Relaxed structures: Si0.09375Ge0.90625/Zn0.75Mg0.25S0.5Se0.3125Te0.1875 on GaAs(110)

Each layer is strained to the substrate's lattice, and an alloy is one quasirandom cell.

Bulk Zn0.75Mg0.25S0.5Se0.3125Te0.1875, strained in its (110) plane (4 Mg, 8 S, 5 Se, 3 Te and 12 Zn atoms), relaxed in r2SCAN+rVV10:
32
Lattice="7.9917 0 0 0 11.302 0 0 0 8.0499" pbc="T T T"
Se 5.959 4.211 1.007
Zn 0.075 5.505 0.951
S 5.975 9.945 1.018
S 2.027 9.953 1.011
Zn 3.99 11.277 1.006
S 2.043 4.26 1.083
Zn 3.925 5.658 1.076
Zn 0.016 11.201 1.07
Zn 5.848 8.487 2.837
S 0.052 1.407 2.88
S 3.952 1.423 2.879
Zn 6.009 2.639 2.89
Zn 1.991 2.781 2.89
S 3.943 7.16 2.882
Te 0.033 7.087 2.986
Zn 2.123 8.638 2.968
Mg 0.169 0.085 4.941
Mg 3.882 5.853 4.941
Mg 3.829 0.195 5.01
Se 2.003 4.135 4.971
Te 5.983 4.112 5.032
S 2.042 9.843 5.028
Te 5.955 9.847 5.032
Zn 0.079 5.634 5.134
Se 0.064 7.079 7.114
Zn 2.012 8.619 7.095
S 3.981 1.353 7.164
Se 7.984 1.353 7.156
Zn 5.909 2.654 7.172
Mg 2.06 2.843 7.18
Se 3.961 7.126 7.162
Zn 6.014 8.47 7.232

A superlattice of the two layers (58 Ge, 8 Mg, 16 S, 10 Se, 6 Si, 6 Te and 24 Zn atoms), relaxed in r2SCAN:
128
Lattice="7.9917 0 0 0 11.302 0 0 0 31.9908" pbc="T T T"
Ge 1.939 9.99 0.94
Ge 1.989 4.318 0.998
Ge 5.976 4.306 0.986
Ge 6.052 9.962 0.998
Ge 3.998 0.015 1.107
Ge 7.989 5.694 1.134
Si 7.988 0.072 1.155
Ge 3.974 5.704 1.17
Ge 3.992 1.597 2.991
Si 7.986 1.576 2.992
Ge 1.96 2.978 3.037
Ge 6.021 2.98 3.034
Ge 3.995 7.269 3.034
Ge 7.974 7.253 3.016
Ge 1.984 8.658 2.996
Ge 5.989 8.679 3.067
Ge 3.978 0.172 4.988
Ge 7.991 0.198 4.976
Ge 5.994 4.392 5.024
Ge 0 5.802 4.993
Ge 3.981 5.798 5.003
Ge 1.981 10.062 4.996
Ge 5.991 10.086 5.048
Ge 1.984 4.362 5.059
Ge 0.025 1.584 7.01
Ge 3.956 1.606 6.976
Si 1.986 2.988 7.025
Ge 5.991 2.978 7.009
Ge 3.986 7.242 6.99
Ge 7.985 7.232 6.973
Ge 1.98 8.657 7.002
Ge 5.995 8.656 7.023
Ge 7.989 5.802 8.949
Si -0.001 0.196 8.985
Ge 3.985 0.171 8.956
Ge 1.989 4.376 8.982
Ge 5.989 4.396 8.99
Ge 3.985 5.802 8.967
Ge 1.959 10.089 8.997
Ge 6.021 10.096 9.003
Ge 3.991 1.576 10.947
Si 7.988 1.56 10.913
Ge 3.987 7.228 10.944
Ge 7.988 7.219 10.93
Ge 1.963 2.958 10.99
Ge 6.021 2.961 10.972
Ge 1.986 8.635 10.977
Ge 5.994 8.642 10.983
Ge 0.005 0.205 12.892
Ge 3.982 0.168 12.934
Ge 0.008 5.838 12.93
Ge 3.983 5.817 12.936
Ge 1.985 4.382 13.006
Ge 6.002 4.417 12.954
Ge 1.983 10.068 12.968
Ge 6 10.079 12.974
Ge 5.985 2.828 14.818
Si 2.004 2.88 14.9
Ge 1.993 8.546 14.907
Ge 5.996 8.539 14.892
Ge 0.042 1.475 14.978
Ge 3.95 1.475 14.983
Ge 0.003 7.113 15.007
Ge 3.988 7.126 15.003
Zn 0.074 5.452 16.732
S 2.022 4.057 16.822
Zn 0.023 11.216 16.821
Zn 3.977 11.252 16.838
Se 5.97 4.103 16.928
Zn 3.922 5.606 16.851
S 2.021 9.839 16.925
S 5.974 9.84 16.875
Zn 1.991 2.597 18.717
Zn 5.856 8.3 18.657
S 0.056 1.251 18.781
S 3.949 1.267 18.819
Zn 6.012 2.448 18.769
S 3.935 6.997 18.773
Te 0.053 6.916 18.866
Zn 2.126 8.48 18.872
Se 2.009 3.99 20.775
Mg 3.885 5.699 20.815
Mg 0.171 11.225 20.82
Mg 3.857 0.017 20.918
Te 5.987 3.967 20.884
S 2.051 9.7 20.907
Te 5.973 9.673 20.854
Zn 0.084 5.477 21.007
Zn 2.02 8.457 22.942
Se 0.003 1.202 23.018
S 3.997 1.202 23.035
Zn 5.922 2.505 23.02
Mg 2.075 2.681 22.973
Se 0.074 6.918 22.985
Se 3.968 6.966 23.025
Zn 6.024 8.302 23.058
S 2.051 4.092 24.93
Se 5.969 4.058 24.904
Zn 0.086 5.35 24.876
S 2.035 9.796 24.895
S 5.989 9.777 24.892
Zn 4.006 11.108 24.913
Zn 3.927 5.495 24.989
Zn 0.024 11.043 24.98
Zn 2.014 2.602 26.719
Zn 5.856 8.318 26.701
S 0.064 1.243 26.793
S 3.97 1.251 26.779
Zn 6.02 2.471 26.762
S 3.948 6.991 26.794
Zn 2.131 8.48 26.837
Te 0.045 6.922 26.917
Se 2.02 3.954 28.789
Mg 0.163 11.214 28.849
Mg 3.864 0.037 28.916
Te 5.979 3.931 28.91
Mg 3.889 5.681 28.85
S 2.059 9.718 28.858
Te 5.961 9.682 28.886
Zn 0.084 5.417 29.047
Mg 2.076 2.725 31.009
Se 0.05 6.955 30.982
Se 3.959 7.039 31.05
Zn 1.979 8.587 30.975
S 4.028 1.261 31.071
Se 7.944 1.27 31.094
Zn 5.896 2.714 31.203
Zn 6.026 8.41 31.159
